Relaxed point defects in Ir2Re2B5 (P63/mmc)

Each is one defect in a periodic cell, named by the atoms that it adds and removes. Nearby atoms may have rearranged, and its site needn't be the most stable one. Unless it was free, the lattice is the bulk crystal's, which may come from another functional.

One interstitial H atom (B30HIr12Re12), relaxed in r2SCAN with the lattice free:
55
Lattice="-4.4254 -2.555 0 4.4254 -2.555 0 0 0 24.2658" pbc="T T T"
B -1.474 -4.258 0.383
B -2.949 -1.703 0.383
B 0.001 -1.703 0.383
Re -2.948 -3.407 1.84
Re 0.001 -3.405 1.84
Re -1.475 -0.852 1.84
B -1.473 -4.258 3.283
B -2.95 -1.703 3.283
B 0.001 -1.702 3.283
Ir -2.949 -3.406 4.686
Ir 0.001 -3.407 4.686
Ir -1.473 -0.851 4.686
B -1.474 -4.258 6.06
B -2.949 -1.703 6.06
B 0.001 -1.703 6.06
Ir -2.949 -3.406 7.435
Ir 0.001 -3.406 7.435
Ir -1.474 -0.851 7.435
B -1.474 -4.258 8.841
B -2.949 -1.703 8.841
B 0.001 -1.703 8.841
Re -2.949 -3.406 10.285
Re 0.001 -3.406 10.285
Re -1.474 -0.851 10.285
B -1.474 -4.258 11.754
B -2.949 -1.703 11.754
B 0.001 -1.703 11.754
B -2.949 -3.406 12.496
B 0.001 -3.406 12.496
B -1.474 -0.851 12.496
Re -1.474 -4.258 13.965
Re -2.949 -1.703 13.965
Re 0.001 -1.703 13.965
B -2.948 -3.407 15.409
B 0.001 -3.405 15.409
B -1.474 -0.852 15.409
Ir -1.473 -4.259 16.814
Ir -2.95 -1.704 16.814
Ir 0.001 -1.702 16.814
B -2.947 -3.407 18.188
B 0.001 -3.404 18.188
B -1.476 -0.852 18.188
Ir -1.47 -4.26 19.565
Ir -2.953 -1.705 19.565
Ir 0.001 -1.698 19.565
B -2.926 -3.419 20.943
B 0.001 -3.38 20.943
B -1.496 -0.864 20.943
H -4.424 -2.555 22.064
Re -1.502 -4.241 22.417
Re -2.92 -1.686 22.417
Re 0.001 -1.736 22.417
B -2.939 -3.412 23.908
B 0.001 -3.394 23.908
B -1.484 -0.857 23.908
